Relaxed structures: P4/nmm BaHCl(001) on F-43m ZnTe(110)

4 cells of BaHCl(001) on 3 of ZnTe(110), with [110] along [001]; the film is strained by +4.5% and −1.5% in the plane and −1.6% along its normal. The learned potential PET-MAD placed the film on the substrate, for up to three pairs of terminations. DFT then relaxed up to 6 Å on each side of the interface, with the rest of the substrate held and the rest of the film rigid, and the same atoms of each slab alone.

The interface (24 Ba, 24 Cl, 24 H, 27 Te and 27 Zn atoms), relaxed in r2SCAN+rVV10:
126
Lattice="0 6.0853 0 -12.909 0 0 0 0 53.76" pbc="T T F"
Te -10.761 4.4 7.178
Te -6.458 4.4 7.178
Te -2.155 4.4 7.178
Zn -8.611 5.62 7.906
Zn -4.308 5.62 7.906
Zn -0.005 5.62 7.906
Zn -10.759 3.059 9.439
Zn -6.456 3.059 9.439
Zn -2.153 3.059 9.439
Te -8.609 1.528 9.543
Te -4.306 1.528 9.543
Te -0.003 1.528 9.543
Te -10.757 4.547 11.647
Te -6.454 4.547 11.647
Te -2.151 4.547 11.647
Zn -8.605 6.075 11.69
Zn -4.302 6.075 11.69
Zn 0.001 6.075 11.69
Te -8.606 1.521 13.813
Te -4.303 1.521 13.813
Te 0 1.521 13.813
Zn -10.758 3.043 13.813
Zn -6.455 3.043 13.813
Zn -2.151 3.043 13.813
Zn -8.606 0 15.964
Zn -4.303 0 15.964
Zn 0 0 15.964
Te -10.758 4.564 15.964
Te -6.455 4.564 15.964
Te -2.151 4.564 15.964
Te -8.606 1.521 18.116
Te -4.303 1.521 18.116
Te 0 1.521 18.116
Zn -10.758 3.043 18.116
Zn -6.455 3.043 18.116
Zn -2.151 3.043 18.116
Zn -8.605 6.06 20.233
Zn -0.007 6.067 20.241
Zn -4.304 0.007 20.271
Te -10.761 4.542 20.276
Te -6.451 4.55 20.275
Te -2.159 4.552 20.275
Te -8.6 1.498 22.382
Te -0.014 1.523 22.38
Te -4.307 1.563 22.411
Zn -10.755 3.018 22.452
Zn -6.465 3.074 22.482
Zn -2.155 3.093 22.494
Zn -12.883 5.631 24.033
Zn -8.629 5.594 24.023
Zn -4.326 5.767 24.19
Te -10.765 4.332 24.702
Te -6.451 4.42 24.721
Te -2.165 4.473 24.714
Cl -4.513 0.126 27.368
Cl -11.09 0.093 27.719
Cl -7.928 3.014 27.742
Cl -1.294 3.003 27.848
Ba -4.593 3.082 28.532
Ba -7.853 0.013 28.622
Ba -1.357 0.008 28.659
Ba -11.058 3.079 28.661
H -6.175 1.528 30.005
H -3.044 1.528 30.037
H -6.178 4.604 30
H -3.042 4.598 30.027
H -12.662 1.524 30.116
H -9.433 1.524 30.092
H -12.663 4.599 30.104
H -9.432 4.603 30.082
Ba -11.052 0.024 31.531
Ba -4.606 0.024 31.531
Ba -7.813 3.06 31.486
Ba -1.388 3.057 31.484
Cl -7.829 0.02 32.48
Cl -1.374 0.02 32.48
Cl -11.056 3.063 32.48
Cl -4.601 3.063 32.48
Cl -11.053 0.02 34.677
Cl -4.599 0.02 34.677
Cl -7.826 3.063 34.677
Cl -1.372 3.063 34.677
Ba -7.831 0.02 35.654
Ba -1.377 0.02 35.654
Ba -11.058 3.062 35.654
Ba -4.604 3.062 35.654
H -12.671 1.542 37.115
H -9.444 1.542 37.115
H -6.216 1.542 37.115
H -2.99 1.542 37.115
H -12.671 4.585 37.115
H -9.444 4.585 37.115
H -6.217 4.585 37.115
H -2.989 4.585 37.115
Ba -11.057 0.021 38.577
Ba -4.603 0.021 38.577
Ba -7.83 3.064 38.577
Ba -1.376 3.064 38.577
Cl -7.829 0.02 39.554
Cl -1.374 0.02 39.554
Cl -11.056 3.063 39.554
Cl -4.601 3.063 39.554
Cl -11.053 0.02 41.751
Cl -4.599 0.02 41.751
Cl -7.826 3.063 41.751
Cl -1.372 3.063 41.751
Ba -7.841 0.021 42.722
Ba -1.386 0.021 42.722
Ba -11.068 3.064 42.722
Ba -4.613 3.064 42.722
H -12.68 1.54 44.17
H -9.452 1.538 44.17
H -6.225 1.54 44.17
H -2.997 1.538 44.17
H -12.679 4.581 44.17
H -9.453 4.583 44.17
H -6.225 4.581 44.17
H -2.998 4.583 44.17
Ba -11.064 0.02 45.628
Ba -4.609 0.02 45.628
Ba -7.836 3.063 45.628
Ba -1.382 3.063 45.628
Cl -7.835 0.02 46.638
Cl -1.38 0.02 46.638
Cl -11.062 3.063 46.638
Cl -4.607 3.063 46.638

The strained slab of P4/nmm BaHCl(001) alone (24 Ba, 24 Cl and 24 H atoms), relaxed in r2SCAN+rVV10:
72
Lattice="0 6.0853 0 -12.909 0 0 0 0 33.6" pbc="T T F"
Cl -11.056 0.012 7.282
Cl -4.599 0.009 7.28
Cl -7.825 3.05 7.281
Cl -1.374 3.05 7.28
Ba -7.831 0.009 8.289
Ba -1.382 0.01 8.284
Ba -11.062 3.051 8.29
Ba -4.608 3.051 8.288
H -12.676 1.523 9.744
H -9.448 1.528 9.746
H -6.219 1.523 9.745
H -2.995 1.528 9.743
H -12.677 4.57 9.742
H -9.447 4.566 9.743
H -6.218 4.571 9.745
H -2.993 4.566 9.743
Ba -11.062 0.007 11.188
Ba -4.604 0.007 11.191
Ba -7.832 3.051 11.191
Ba -1.379 3.05 11.189
Cl -7.832 0.005 12.162
Cl -1.378 0.005 12.162
Cl -11.059 3.047 12.162
Cl -4.605 3.047 12.162
Cl -11.057 0.005 14.359
Cl -4.603 0.005 14.359
Cl -7.83 3.047 14.359
Cl -1.375 3.047 14.359
Ba -7.835 0.004 15.336
Ba -1.38 0.004 15.336
Ba -11.062 3.047 15.336
Ba -4.607 3.047 15.336
H -12.675 1.527 16.797
H -9.448 1.527 16.797
H -6.22 1.527 16.797
H -2.994 1.527 16.797
H -12.675 4.57 16.797
H -9.447 4.569 16.797
H -6.221 4.57 16.797
H -2.993 4.569 16.797
Ba -11.061 0.006 18.259
Ba -4.607 0.006 18.259
Ba -7.834 3.049 18.259
Ba -1.38 3.049 18.259
Cl -7.832 0.005 19.236
Cl -1.378 0.005 19.236
Cl -11.059 3.047 19.236
Cl -4.605 3.047 19.236
Cl -11.057 0.005 21.433
Cl -4.603 0.005 21.433
Cl -7.83 3.047 21.433
Cl -1.375 3.047 21.433
Ba -7.844 0.006 22.404
Ba -1.39 0.006 22.404
Ba -11.072 3.048 22.404
Ba -4.617 3.048 22.404
H -12.683 1.525 23.852
H -9.455 1.523 23.852
H -6.229 1.525 23.852
H -3.001 1.523 23.852
H -12.683 4.566 23.852
H -9.456 4.567 23.852
H -6.228 4.566 23.852
H -3.002 4.567 23.852
Ba -11.067 0.005 25.31
Ba -4.613 0.005 25.31
Ba -7.84 3.047 25.31
Ba -1.386 3.047 25.31
Cl -7.838 0.005 26.32
Cl -1.384 0.005 26.32
Cl -11.066 3.047 26.32
Cl -4.611 3.047 26.32
